Relaxed point defects in BaSr2Sc2CuLiTe2O5 (I-4m2)

Each is one defect in a periodic cell, named by the atoms that it adds and removes. Nearby atoms may have rearranged, and its site needn't be the most stable one. Unless it was free, the lattice is the bulk crystal's, which may come from another functional.

Sr in place of one Te atom (Ba9Cu9Li9O45Sc18Sr19Te17, charge +1, atomic moments summing to 0.4 μB), relaxed in r2SCAN:
126
Lattice="12.5737 0 0 0 12.5737 0 6.2868 6.2868 14.1469" pbc="T T T"
O 0.004 8.376 0.001
O 4.216 8.392 0.012
Ba 2.103 10.485 0.04
Ba 6.297 10.475 -0.001
Ba 2.128 6.293 0.071
Sc 8.376 4.205 1.941
Sc 12.595 4.192 1.944
Sc 8.382 12.557 1.944
Sc 4.202 4.176 1.99
Sc 4.194 8.395 2.015
Sc 8.394 8.376 1.974
Sc 12.592 8.368 1.997
Sc 4.193 12.562 1.991
Sc 12.571 12.576 1.997
O 10.463 12.563 2.148
O 8.366 2.096 2.183
O 12.581 2.115 2.157
O 2.102 4.187 2.237
O 6.294 4.192 2.217
O 10.488 4.215 2.179
O 4.192 6.282 2.248
O 8.385 6.285 2.229
O 2.102 8.368 2.238
O 6.298 8.384 2.229
O 10.492 8.36 2.225
O 8.395 10.471 2.244
O 12.579 10.463 2.248
O 2.096 12.566 2.232
O 6.294 12.559 2.233
O 4.198 2.088 2.251
O 12.599 6.271 2.267
O 4.195 10.477 2.261
Sr 10.457 2.14 3.511
Sr 2.083 2.063 3.68
Sr 6.289 2.095 3.677
Sr 2.112 6.27 3.738
Sr 6.282 6.291 3.697
Sr 10.5 6.274 3.692
Sr 10.525 10.43 3.66
Sr 6.293 10.465 3.703
Sr 2.034 10.498 3.786
Te 8.388 4.231 5.344
Te 8.473 12.581 5.325
Te 12.552 4.014 5.43
Te 4.218 4.176 5.397
Te 8.416 8.33 5.365
Te 12.596 8.253 5.436
Te 4.215 8.386 5.424
Te 4.168 12.559 5.379
Sr 11.592 12.914 6.33
Cu 12.97 10.492 6.766
Cu 8.453 10.345 6.919
Li 6.222 12.57 6.94
Cu 8.383 14.78 6.901
Li 6.311 4.206 7.037
Li 10.4 4.245 7.038
Li 14.76 4.188 7.038
Cu 4.219 6.279 7.04
Li 6.326 8.373 7.036
Cu 4.244 14.649 7.003
Cu 12.593 6.156 7.081
Cu 8.401 6.293 7.064
Li 14.712 8.346 7.072
Li 10.518 8.397 7.053
Cu 4.258 10.475 7.075
Li 14.722 12.378 7.055
Cu 12.605 15.329 7.618
Li 8.751 12.551 7.905
Te 6.411 10.527 8.639
Te 10.529 10.581 8.607
Te 6.369 14.622 8.633
Te 14.698 6.242 8.694
Te 6.312 6.285 8.683
Te 10.491 6.292 8.697
Te 14.737 14.593 8.671
Te 10.383 14.699 8.743
Te 14.77 10.402 8.773
Sr 8.419 8.397 10.396
Sr 12.594 8.384 10.382
Sr 16.809 8.365 10.385
Sr 12.603 12.562 10.417
Sr 16.805 12.55 10.405
Sr 8.388 16.783 10.439
Sr 16.796 16.76 10.392
Sr 12.592 16.787 10.459
Sr 8.398 12.567 10.64
O 12.593 10.474 11.845
O 16.79 14.665 11.841
O 8.404 6.296 11.86
O 12.589 6.293 11.858
O 16.787 6.282 11.862
O 6.311 8.383 11.873
O 10.504 8.386 11.868
O 14.697 8.371 11.891
O 8.409 10.464 11.901
O 16.802 10.466 11.874
O 6.295 12.574 11.903
O 10.512 12.576 11.929
O 14.696 12.572 11.868
O 8.399 14.68 11.92
O 12.591 14.668 11.854
O 6.299 16.757 11.871
O 10.499 16.767 11.903
O 14.695 16.755 11.864
Sc 6.312 6.283 12.131
Sc 10.492 6.292 12.138
Sc 14.687 6.281 12.108
Sc 6.305 10.466 12.141
Sc 14.694 10.469 12.1
Sc 14.694 14.665 12.126
Sc 10.511 10.464 12.151
Sc 6.295 14.678 12.166
Sc 10.501 14.685 12.172
O 10.49 6.29 14.134
Ba 8.389 8.366 14.13
Ba 12.597 8.371 14.111
Ba 16.776 8.367 14.078
O 6.315 10.499 14.116
O 10.502 10.463 14.14
O 14.671 10.489 14.1
Ba 12.582 12.577 14.135
Ba 16.772 12.567 14.114
O 14.684 14.668 14.121
Ba 16.782 16.779 14.123
O 6.308 18.844 14.115
O 14.657 18.833 14.102

Sr in place of one Te atom (Ba9Cu9Li9O45Sc18Sr19Te17, charge -1, atomic moments summing to 0.4 μB), relaxed in r2SCAN:
126
Lattice="12.5737 0 0 0 12.5737 0 6.2868 6.2868 14.1469" pbc="T T T"
Ba 2.075 2.09 0.029
O 4.189 4.175 0.009
Ba 2.1 6.292 0.001
Sc 8.336 8.334 1.937
Sc 8.357 12.603 1.93
Sc 4.176 4.172 2.013
Sc 8.387 4.181 1.99
Sc 12.584 4.206 1.993
Sc 4.206 8.366 1.974
Sc 12.586 8.387 1.971
Sc 4.216 12.596 1.97
Sc 12.569 12.564 2.012
O 10.449 8.353 2.14
O 10.429 12.546 2.072
O 2.129 12.554 2.113
O 12.573 2.106 2.154
O 2.096 4.189 2.23
O 6.286 4.177 2.245
O 10.477 4.198 2.213
O 12.582 6.309 2.174
O 6.28 8.349 2.248
O 2.109 8.385 2.19
O 4.246 10.477 2.216
O 8.308 10.463 2.16
O 4.19 2.09 2.281
O 8.387 2.094 2.26
O 4.196 6.278 2.253
O 8.361 6.271 2.253
O 12.561 10.469 2.277
O 6.296 12.594 2.292
Sr 10.324 10.385 3.438
Sr 2.201 10.476 3.609
Sr 6.297 2.092 3.738
Sr 10.54 2.101 3.694
Sr 2.084 6.292 3.711
Sr 6.277 6.263 3.736
Sr 10.491 6.287 3.694
Sr 6.291 10.484 3.712
Sr 2.025 2.027 3.767
Te 12.578 4.262 5.308
Te 12.557 8.457 5.297
Te 4.173 4.175 5.427
Te 8.408 4.174 5.43
Te 4.181 8.383 5.416
Te 8.391 8.378 5.401
Te 4.208 12.574 5.439
Sr 12.103 11.729 5.49
Te 8.606 12.561 5.458
Li 10.579 4.128 7.032
Li 14.586 4.138 7.039
Li 6.287 4.184 7.047
Cu 4.178 6.277 7.042
Cu 8.404 6.273 7.047
Cu 12.577 6.333 6.969
Li 6.29 8.389 7.042
Li 10.516 8.408 7.033
Li 14.612 8.452 7.033
Cu 4.233 10.481 7.047
Li 6.368 12.575 7.026
Cu 8.425 10.45 7.055
Cu 4.19 14.675 7.095
Cu 8.423 14.705 7.114
Li 14.699 12.614 7.158
Cu 12.537 13.791 7.529
Li 10.306 12.663 7.567
Cu 12.614 11.417 8.062
Te 14.651 6.308 8.646
Te 6.291 6.295 8.673
Te 10.502 6.299 8.653
Te 6.32 10.484 8.682
Te 6.302 14.661 8.694
Te 10.393 10.394 8.832
Te 14.811 10.436 8.813
Te 14.716 14.714 8.79
Te 10.426 14.794 8.88
Sr 8.37 8.367 10.432
Sr 12.586 8.411 10.392
Sr 16.789 8.372 10.414
Sr 16.781 12.592 10.418
Sr 8.368 16.803 10.408
Sr 12.587 16.783 10.396
Sr 16.768 16.783 10.365
Sr 8.374 12.591 10.455
Sr 12.572 12.642 10.542
O 12.575 6.304 11.81
O 8.392 6.296 11.885
O 16.759 6.289 11.86
O 6.286 8.387 11.897
O 10.484 8.39 11.897
O 14.675 8.392 11.885
O 8.377 10.482 11.9
O 12.576 10.482 11.921
O 16.783 10.481 11.902
O 6.288 12.587 11.899
O 14.691 12.582 11.928
O 8.373 14.696 11.912
O 12.574 14.72 11.911
O 16.775 14.696 11.893
O 6.276 16.775 11.856
O 10.474 16.794 11.93
O 14.684 16.785 11.906
O 10.462 12.584 11.953
Sc 6.288 6.291 12.129
Sc 10.497 6.308 12.131
Sc 14.655 6.309 12.106
Sc 6.292 10.486 12.15
Sc 14.69 10.482 12.134
Sc 6.29 14.687 12.134
Sc 10.465 14.699 12.134
Sc 14.681 14.684 12.114
Sc 10.465 10.475 12.15
Ba 16.764 16.79 14.042
O 10.557 6.319 14.124
O 14.589 6.323 14.095
Ba 12.572 8.422 14.109
Ba 16.789 8.381 14.142
O 6.296 10.495 14.134
O 14.67 10.468 14.14
Ba 12.557 12.549 14.141
Ba 16.773 12.578 14.131
O 14.635 14.646 14.11
O 6.292 14.721 14.122
O 10.495 14.67 14.136
Ba 8.388 16.788 14.106
Ba 12.573 16.753 14.109
O 6.278 18.824 14.099

Sr in place of one Te atom (Ba9Cu9Li9O45Sc18Sr19Te17, charge -3, atomic moments summing to 0.4 μB), relaxed in r2SCAN:
126
Lattice="12.5737 0 0 0 12.5737 0 6.2868 6.2868 14.1469" pbc="T T T"
Ba 10.517 2.089 0.037
O 0.026 4.199 0.001
O 4.196 4.173 0.019
O 8.372 4.18 0.002
Ba 2.09 6.295 0.01
O 4.213 8.386 0.001
Ba 2.08 10.507 0.001
Ba 2.058 2.082 0.073
Sc 8.335 8.342 1.942
Sc 8.348 12.609 1.92
Sc 4.17 4.168 2.026
Sc 8.392 4.175 1.998
Sc 12.588 4.21 2.019
Sc 4.2 8.38 1.985
Sc 12.578 8.392 1.971
O 10.405 12.543 1.976
Sc 4.214 12.603 1.98
O 12.579 6.317 2.122
O 10.442 8.351 2.126
O 8.292 10.468 2.142
O 2.139 12.562 2.098
Sc 12.56 12.561 2.061
O 12.578 2.114 2.151
O 2.102 4.204 2.226
O 10.476 4.208 2.207
O 2.109 8.393 2.187
O 4.243 10.484 2.224
O 12.564 10.459 2.202
O 4.194 2.096 2.286
O 8.382 2.096 2.258
O 6.286 4.181 2.261
O 4.2 6.284 2.262
O 8.354 6.273 2.256
O 6.276 8.354 2.261
O 6.289 12.6 2.298
Sr 10.326 10.415 3.411
Sr 6.304 2.094 3.745
Sr 2.092 6.318 3.698
Sr 6.275 6.265 3.735
Sr 10.485 6.297 3.682
Sr 2.177 10.516 3.656
Sr 6.293 10.493 3.715
Sr 1.978 1.987 3.838
Sr 10.582 2.075 3.757
Te 12.601 4.357 5.227
Te 12.536 8.424 5.246
Te 4.167 4.169 5.437
Te 8.433 4.169 5.448
Te 4.175 8.401 5.43
Te 8.39 8.372 5.393
Te 4.257 12.583 5.441
Sr 12.03 11.648 5.469
Te 8.603 12.548 5.45
Li 10.692 3.948 6.998
Li 14.537 4.095 7.034
Li 6.296 4.177 7.049
Cu 4.185 6.28 7.032
Cu 8.403 6.273 7.049
Cu 12.596 6.358 6.957
Li 6.293 8.394 7.047
Li 10.519 8.408 7.04
Li 14.559 8.571 7.017
Cu 8.481 10.443 7.044
Li 6.394 12.584 7.037
Li 14.642 12.568 7.013
Cu 4.231 10.507 7.079
Cu 4.174 14.662 7.123
Cu 8.435 14.687 7.11
Cu 12.525 13.835 7.257
Li 10.384 12.707 7.53
Cu 12.662 11.442 8.013
Te 10.511 6.259 8.63
Te 14.656 6.324 8.628
Te 6.289 6.295 8.68
Te 6.338 10.489 8.694
Te 6.307 14.662 8.715
Te 10.409 10.4 8.84
Te 14.692 14.68 8.785
Te 14.84 10.451 8.894
Te 10.397 14.765 8.957
Sr 8.381 8.369 10.441
Sr 12.583 8.417 10.385
Sr 16.795 8.375 10.438
Sr 16.782 12.591 10.431
Sr 8.367 16.797 10.426
Sr 12.585 16.772 10.393
Sr 16.755 16.774 10.368
Sr 8.38 12.585 10.471
Sr 12.565 12.639 10.505
O 12.569 6.302 11.787
O 8.397 6.294 11.881
O 16.754 6.285 11.876
O 6.293 8.388 11.901
O 10.488 8.388 11.899
O 14.668 8.387 11.897
O 8.382 10.479 11.914
O 12.574 10.479 11.928
O 6.29 12.584 11.914
O 14.685 12.581 11.946
O 12.57 14.714 11.92
O 16.769 14.695 11.898
O 6.27 16.775 11.86
O 10.477 16.794 11.941
O 14.676 16.783 11.902
O 16.792 10.48 11.95
O 10.463 12.579 11.976
O 8.364 14.694 11.953
Sc 6.291 6.291 12.137
Sc 10.496 6.305 12.136
Sc 14.646 6.309 12.101
Sc 14.693 10.481 12.131
Sc 6.286 14.687 12.139
Sc 10.458 14.697 12.137
Sc 14.676 14.678 12.114
Sc 6.296 10.482 12.168
Sc 10.465 10.474 12.16
O 6.292 6.265 14.093
O 10.569 6.323 14.127
O 14.531 6.322 14.083
Ba 12.57 8.427 14.113
Ba 12.556 12.551 14.132
Ba 16.779 12.571 14.133
O 14.622 14.647 14.113
O 6.279 14.72 14.119
Ba 12.567 16.754 14.111
Ba 16.776 16.802 14.054

Sr in place of one Li atom (Ba9Cu9Li8O45Sc18Sr19Te18, charge +1), loosely relaxed in r2SCAN:
126
Lattice="12.5737 0 0 0 12.5737 0 6.2868 6.2868 14.1469" pbc="T T T"
O 4.198 0.009 0
O 8.376 0.01 0
Ba 2.096 2.097 0.005
Ba 6.286 2.097 -0.001
Ba 10.478 2.097 0.003
O 4.199 4.186 -0.001
O 8.374 4.185 0
Ba 10.482 6.293 0
O -0.001 8.384 0
O 4.211 8.382 0.007
O 8.363 8.382 0.008
Ba 2.091 10.474 0.001
Ba 10.482 10.474 0
Sc 4.189 4.187 1.993
Sc 8.384 4.187 1.994
Sc 12.573 4.177 1.981
Sc 4.182 8.384 2.002
Sc 8.392 8.384 2.004
Sc 12.574 8.383 1.989
Sc 4.189 12.58 1.994
Sc 8.384 12.58 1.994
Sc 12.574 12.589 1.982
O 2.094 4.18 2.234
O 6.286 4.19 2.247
O 10.479 4.178 2.235
O 12.575 6.278 2.24
O 2.089 8.382 2.212
O 10.486 8.383 2.212
O 12.573 10.489 2.241
O 2.094 12.588 2.235
O 6.287 12.579 2.246
O 10.479 12.589 2.236
O 4.191 2.097 2.276
O 8.384 2.097 2.278
O 12.573 2.097 2.27
O 4.187 6.282 2.26
O 8.387 6.281 2.259
O 6.286 8.382 2.272
O 4.187 10.486 2.26
O 8.389 10.486 2.258
Sr 2.086 2.096 3.734
Sr 6.287 2.098 3.721
Sr 10.486 2.097 3.738
Sr 2.062 6.258 3.697
Sr 6.287 6.267 3.681
Sr 10.511 6.258 3.696
Sr 2.062 10.508 3.695
Sr 6.289 10.502 3.678
Sr 10.51 10.509 3.697
Te 3.975 8.384 5.302
Te 8.602 8.376 5.302
Te 4.184 4.178 5.421
Te 8.384 4.181 5.427
Te 12.574 4.187 5.428
Te 12.576 8.383 5.415
Te 4.186 12.589 5.421
Te 8.386 12.589 5.425
Te 12.574 12.579 5.432
Li 6.284 4.126 7.034
Cu 12.572 6.284 7.048
Cu 12.573 10.479 7.048
Li 6.284 12.639 7.036
Li 10.498 4.173 7.072
Li 14.649 4.172 7.072
Cu 8.493 6.148 7.094
Cu 4.062 6.167 7.061
Sr 6.282 8.386 7.086
Li 10.542 8.382 7.109
Li 14.601 8.382 7.111
Cu 4.054 10.593 7.053
Cu 8.501 10.607 7.08
Li 10.496 12.596 7.072
Li 14.65 12.596 7.073
Cu 4.188 14.67 7.096
Cu 8.384 14.672 7.097
Cu 12.571 14.671 7.072
Te 10.495 6.283 8.725
Te 14.657 6.281 8.719
Te 10.494 10.487 8.718
Te 14.655 10.485 8.717
Te 6.285 14.67 8.728
Te 10.483 14.672 8.716
Te 14.661 14.672 8.718
Te 6.29 6.073 8.843
Te 6.286 10.694 8.846
Sr 12.572 8.385 10.424
Sr 8.411 12.607 10.449
Sr 12.573 12.583 10.408
Sr 16.734 12.607 10.448
Sr 8.41 16.732 10.449
Sr 12.573 16.756 10.412
Sr 8.402 8.384 10.467
Sr 16.744 8.383 10.467
Sr 16.735 16.731 10.45
O 8.388 6.282 11.888
O 12.574 6.288 11.869
O 16.758 6.282 11.885
O 6.286 8.383 11.874
O 10.48 8.383 11.9
O 14.664 8.383 11.898
O 8.389 10.484 11.889
O 12.573 10.481 11.867
O 16.757 10.485 11.887
O 6.285 12.581 11.935
O 10.491 12.576 11.909
O 14.654 12.575 11.91
O 8.391 14.67 11.906
O 12.573 14.669 11.877
O 16.754 14.669 11.906
O 6.285 16.758 11.934
O 10.489 16.764 11.912
O 14.654 16.764 11.911
Sc 6.286 6.279 12.143
Sc 6.286 10.488 12.142
Sc 10.483 6.286 12.154
Sc 14.664 6.286 12.153
Sc 10.484 10.482 12.152
Sc 14.663 10.481 12.153
Sc 6.285 14.67 12.158
Sc 10.491 14.67 12.163
Sc 14.654 14.67 12.164
O 6.286 6.308 14.138
O 6.286 10.459 14.137
Ba 8.377 12.58 14.145
Ba 12.574 12.575 14.142
Ba 12.574 16.767 14.142

Sr in place of one Cu atom (Ba9Cu8Li9O45Sc18Sr19Te18, charge +1), loosely relaxed in r2SCAN:
126
Lattice="12.5737 0 0 0 12.5737 0 6.2868 6.2868 14.1469" pbc="T T T"
O 0.002 0.019 0.003
O 8.38 0.003 -0.001
O 0.001 4.171 0.002
Ba 6.288 6.284 0.006
Ba 10.482 6.288 -0.001
Ba 2.094 10.477 -0.001
Ba 6.288 10.48 0.007
Sc 4.198 4.195 1.992
Sc 8.378 4.194 1.992
Sc 12.575 4.202 1.996
Sc 4.207 8.382 1.982
Sc 8.369 8.382 1.983
Sc 12.576 8.382 1.98
Sc 4.198 12.57 1.992
Sc 8.378 12.569 1.993
Sc 12.576 12.563 1.996
O 2.101 4.196 2.237
O 6.288 4.192 2.244
O 10.476 4.195 2.237
O 12.575 6.298 2.218
O 2.105 8.382 2.224
O 6.288 8.381 2.25
O 10.472 8.383 2.224
O 12.575 10.468 2.218
O 2.101 12.569 2.24
O 6.288 12.573 2.245
O 10.476 12.568 2.238
O 4.195 2.096 2.259
O 8.382 2.096 2.259
O 12.576 2.096 2.287
O 4.206 6.29 2.251
O 8.372 6.29 2.252
O 4.206 10.475 2.252
O 8.373 10.475 2.252
Sr 2.115 2.097 3.669
Sr 6.288 2.097 3.719
Sr 10.462 2.095 3.67
Sr 2.122 6.326 3.689
Sr 6.289 6.295 3.731
Sr 10.454 6.326 3.69
Sr 2.122 10.44 3.691
Sr 10.454 10.441 3.693
Sr 6.289 10.469 3.73
Te 12.577 4.426 5.285
Te 12.577 12.338 5.285
Te 4.201 4.204 5.408
Te 8.375 4.2 5.406
Te 4.194 8.382 5.437
Te 8.381 8.381 5.439
Te 4.204 12.563 5.407
Te 8.372 12.562 5.405
Te 12.574 8.384 5.462
Cu 4.24 14.669 6.982
Cu 8.334 14.668 6.982
Li 6.288 4.203 7.069
Li 10.349 4.324 7.069
Li 14.801 4.324 7.073
Cu 4.205 6.3 7.074
Cu 8.372 6.297 7.072
Li 6.287 8.383 7.071
Li 10.467 8.382 7.076
Li 14.683 8.383 7.076
Cu 4.204 10.465 7.071
Cu 8.371 10.466 7.07
Li 10.346 12.443 7.072
Li 14.802 12.441 7.072
Li 6.288 12.562 7.07
Sr 12.577 14.665 7.084
Cu 12.575 6.336 7.163
Cu 12.576 10.429 7.165
Te 6.289 6.29 8.705
Te 10.467 6.294 8.739
Te 14.683 6.297 8.737
Te 6.289 10.475 8.705
Te 10.467 10.47 8.738
Te 14.682 10.469 8.739
Te 6.29 14.67 8.682
Te 10.246 14.671 8.856
Te 14.903 14.668 8.856
Sr 8.375 8.382 10.412
Sr 12.574 8.382 10.425
Sr 16.775 8.383 10.415
Sr 8.345 12.549 10.451
Sr 16.804 12.549 10.45
Sr 12.574 12.556 10.472
Sr 8.345 16.79 10.451
Sr 12.574 16.781 10.473
Sr 16.804 16.788 10.452
O 8.38 6.299 11.891
O 12.575 6.288 11.884
O 16.769 6.298 11.892
O 6.288 8.382 11.894
O 10.477 8.382 11.9
O 14.67 8.382 11.9
O 8.38 10.466 11.891
O 12.575 10.477 11.883
O 16.769 10.467 11.893
O 6.286 12.565 11.918
O 10.473 12.569 11.905
O 14.674 12.569 11.905
O 8.372 14.669 11.925
O 12.574 14.669 11.858
O 16.776 14.668 11.926
O 6.287 16.772 11.919
O 10.473 16.768 11.907
O 14.674 16.768 11.906
Sc 10.475 10.473 12.15
Sc 10.467 14.669 12.147
Sc 14.681 14.669 12.147
Sc 6.287 6.301 12.162
Sc 10.475 6.292 12.151
Sc 14.674 6.292 12.152
Sc 6.288 10.464 12.161
Sc 14.674 10.472 12.151
Sc 6.287 14.669 12.163
O 10.482 6.29 14.145
Ba 8.386 8.382 14.138
Ba 12.575 8.382 14.145
Ba 16.764 8.382 14.136
O 10.483 10.474 14.144
O 14.667 10.475 14.145
Ba 8.382 12.575 14.145
O 6.288 14.669 14.145
O 10.498 14.668 14.14
O 14.651 14.669 14.141
Ba 16.768 16.763 14.144

Cu in place of one O atom (Ba9Cu10Li9O44Sc18Sr18Te18, charge +1), loosely relaxed in r2SCAN:
126
Lattice="12.5737 0 0 0 12.5737 0 6.2868 6.2868 14.1469" pbc="T T T"
Ba 2.137 2.096 0
Ba 6.287 2.095 0.046
Ba 10.436 2.094 0
O 4.22 4.226 0.047
O 8.355 4.224 0.049
Ba 2.107 6.296 0.043
Ba 10.467 6.296 0.05
O 4.175 8.382 0.043
O 8.402 8.383 0.043
O 12.573 8.385 0.009
O 4.22 12.54 0.048
O 8.356 12.541 0.049
Ba 6.287 6.308 0.075
Ba 2.108 10.468 0.052
Ba 6.287 10.458 0.073
Ba 10.466 10.47 0.052
Sc 4.198 4.196 2.046
Sc 8.376 4.196 2.048
Sc 12.575 4.166 1.978
Sc 12.574 8.383 2.012
Sc 4.197 12.569 2.048
Sc 8.376 12.568 2.048
Sc 12.574 12.598 1.978
Sc 4.187 8.382 2.051
Sc 8.388 8.382 2.051
O 2.095 4.193 2.243
O 10.48 4.189 2.243
O 12.575 6.273 2.223
O 12.574 10.492 2.227
O 2.095 12.574 2.246
O 10.479 12.575 2.247
O 4.196 2.096 2.285
O 8.377 2.095 2.285
O 12.573 2.096 2.286
O 6.287 4.197 2.301
O 4.187 6.292 2.31
O 8.387 6.291 2.311
O 2.09 8.379 2.264
O 6.287 8.383 2.271
O 10.484 8.382 2.266
O 4.19 10.474 2.309
O 8.385 10.473 2.312
O 6.287 12.566 2.302
Sr 2.093 2.097 3.737
Sr 10.481 2.096 3.742
Sr 2.084 10.488 3.749
Sr 6.287 2.095 3.781
Sr 2.083 6.275 3.754
Sr 6.287 6.29 3.784
Sr 10.491 6.276 3.751
Sr 6.286 10.476 3.788
Sr 10.491 10.49 3.752
Te 12.575 4.168 5.418
Te 12.578 8.384 5.406
Te 12.572 12.601 5.416
Te 4.193 4.195 5.464
Te 8.384 4.192 5.463
Te 4.186 8.38 5.472
Te 8.393 8.388 5.473
Te 4.193 12.57 5.465
Te 8.384 12.571 5.468
Cu 12.573 6.269 6.988
Cu 12.574 10.497 6.985
Li 10.494 4.149 7.055
Li 6.287 4.187 7.09
Li 14.654 4.151 7.055
Cu 4.182 6.292 7.102
Cu 8.389 6.293 7.103
Li 6.287 8.383 7.087
Li 10.516 8.383 7.068
Li 14.635 8.383 7.069
Cu 4.182 10.472 7.103
Cu 8.39 10.474 7.107
Li 6.286 12.579 7.09
Li 10.494 12.618 7.056
Li 14.653 12.617 7.055
Cu 4.192 14.671 7.095
Cu 8.381 14.671 7.097
Cu 12.573 14.671 7.086
Te 10.533 6.244 8.673
Te 14.613 6.243 8.675
Te 10.536 10.521 8.673
Te 14.611 10.522 8.675
Te 6.284 14.669 8.736
Te 10.486 14.67 8.726
Te 14.662 14.673 8.723
Te 6.281 6.312 8.758
Te 6.284 10.453 8.756
Sr 8.804 8.382 10.345
Sr 16.344 8.384 10.348
Sr 8.414 12.581 10.425
Sr 12.577 12.598 10.439
Sr 16.731 12.582 10.423
Sr 12.575 16.741 10.442
Sr 8.413 16.762 10.422
Sr 16.734 16.758 10.422
Cu 6.289 8.383 10.487
Sr 12.571 8.382 10.46
O 12.574 6.244 11.895
O 8.411 6.31 11.906
O 16.737 6.31 11.902
O 8.411 10.456 11.903
O 12.574 10.522 11.895
O 16.738 10.457 11.905
O 6.285 12.575 11.903
O 10.477 12.584 11.924
O 14.672 12.583 11.929
O 8.381 14.672 11.897
O 12.574 14.669 11.934
O 16.767 14.67 11.897
O 6.286 16.766 11.903
O 10.475 16.755 11.928
O 14.672 16.755 11.927
O 10.571 8.383 11.981
O 14.573 8.383 11.981
Sc 6.287 6.214 12.116
Sc 6.287 10.553 12.116
Sc 10.507 6.244 12.214
Sc 14.64 6.244 12.215
Sc 10.507 10.522 12.212
Sc 14.64 10.521 12.214
Sc 6.287 14.671 12.159
Sc 10.474 14.67 12.19
Sc 14.674 14.67 12.189
O 6.288 6.398 14.108
O 6.288 10.368 14.108

Cu in place of one O atom (Ba9Cu10Li9O44Sc18Sr18Te18, charge +3), relaxed in r2SCAN:
126
Lattice="12.5737 0 0 0 12.5737 0 6.2868 6.2868 14.1469" pbc="T T T"
O 12.573 0.114 0.007
O 12.574 4.075 0.008
Sc 4.203 4.189 1.942
Sc 8.372 4.189 1.942
Sc 4.196 8.384 1.925
Sc 8.378 8.384 1.925
Sc 12.574 8.385 1.914
Sc 4.204 12.577 1.941
Sc 8.37 12.577 1.941
Sc 12.575 4.393 1.961
Sc 12.574 12.375 1.96
O 4.244 2.097 2.228
O 8.33 2.097 2.229
O 10.559 4.033 2.249
O 6.287 4.214 2.173
O 4.157 6.276 2.199
O 8.419 6.275 2.199
O 12.575 6.321 2.191
O 2.094 8.384 2.193
O 6.287 8.383 2.178
O 10.48 8.384 2.192
O 12.575 10.449 2.196
O 4.157 10.493 2.2
O 8.418 10.492 2.199
O 6.287 12.553 2.173
O 2.016 12.734 2.248
O 10.558 12.733 2.247
O 2.017 4.034 2.25
Sr 6.287 2.098 3.702
Sr 2.158 6.345 3.694
Sr 6.287 6.299 3.678
Sr 10.417 6.345 3.696
Sr 2.156 10.426 3.696
Sr 10.417 10.425 3.697
Sr 6.287 10.468 3.678
Sr 2.34 2.097 3.793
Sr 10.234 2.096 3.793
Te 12.573 4.439 5.294
Te 12.574 12.339 5.296
Te 4.214 4.241 5.397
Te 8.359 4.24 5.397
Te 4.203 8.384 5.393
Te 8.366 8.38 5.396
Te 12.576 8.386 5.403
Te 4.216 12.527 5.397
Te 8.357 12.528 5.396
Cu 12.573 14.675 5.743
Cu 4.279 14.669 6.916
Cu 8.291 14.669 6.916
Li 10.47 4.209 7.027
Li 14.676 4.209 7.028
Li 6.285 8.382 7.039
Li 10.454 8.382 7.039
Li 14.694 8.384 7.041
Li 10.466 12.556 7.027
Li 14.679 12.556 7.028
Li 6.286 4.216 7.057
Cu 4.198 6.314 7.061
Cu 8.374 6.312 7.062
Cu 4.198 10.452 7.06
Cu 8.373 10.452 7.058
Li 6.286 12.548 7.057
Cu 12.574 6.405 7.171
Cu 12.574 10.366 7.17
Cu 12.574 14.64 8.05
Te 6.287 6.298 8.679
Te 10.465 6.284 8.684
Te 14.684 6.285 8.685
Te 6.287 10.467 8.677
Te 10.462 10.481 8.683
Te 14.682 10.482 8.686
Te 6.285 14.669 8.658
Te 10.27 14.668 8.704
Te 14.876 14.668 8.705
Sr 8.369 8.383 10.355
Sr 12.573 8.383 10.37
Sr 16.777 8.383 10.355
Sr 8.347 12.538 10.382
Sr 12.573 12.533 10.412
Sr 16.8 12.537 10.383
Sr 8.347 16.8 10.383
Sr 12.573 16.801 10.404
Sr 16.799 16.8 10.383
O 6.285 8.382 11.848
O 12.573 14.67 11.793
O 8.377 6.294 11.859
O 12.573 6.293 11.852
O 16.769 6.294 11.858
O 10.468 8.382 11.869
O 14.676 8.382 11.87
O 8.377 10.471 11.858
O 12.573 10.47 11.855
O 16.769 10.471 11.859
O 6.285 12.558 11.902
O 10.469 12.57 11.862
O 14.675 12.57 11.863
O 8.378 14.669 11.851
O 16.768 14.669 11.85
O 6.286 16.78 11.901
O 10.47 16.768 11.861
O 14.675 16.768 11.862
Sc 6.286 6.314 12.137
Sc 10.477 6.293 12.093
Sc 14.669 6.293 12.094
Sc 6.286 10.451 12.138
Sc 10.475 10.472 12.095
Sc 14.67 10.472 12.096
Sc 6.286 14.67 12.095
Sc 10.483 14.669 12.073
Sc 14.663 14.669 12.073
Ba 8.454 8.382 14.031
Ba 16.693 8.382 14.033
Ba 8.427 12.608 14.021
Ba 16.72 12.608 14.021
Ba 8.428 16.733 14.02
Ba 16.719 16.733 14.021
O 10.458 6.289 14.103
O 14.688 6.289 14.103
Ba 12.573 8.383 14.09
O 10.457 10.477 14.104
O 14.689 10.477 14.104
Ba 12.574 12.564 14.088
O 6.287 14.672 14.089
O 10.476 14.67 14.081
O 14.671 14.67 14.081
Ba 12.574 16.775 14.085
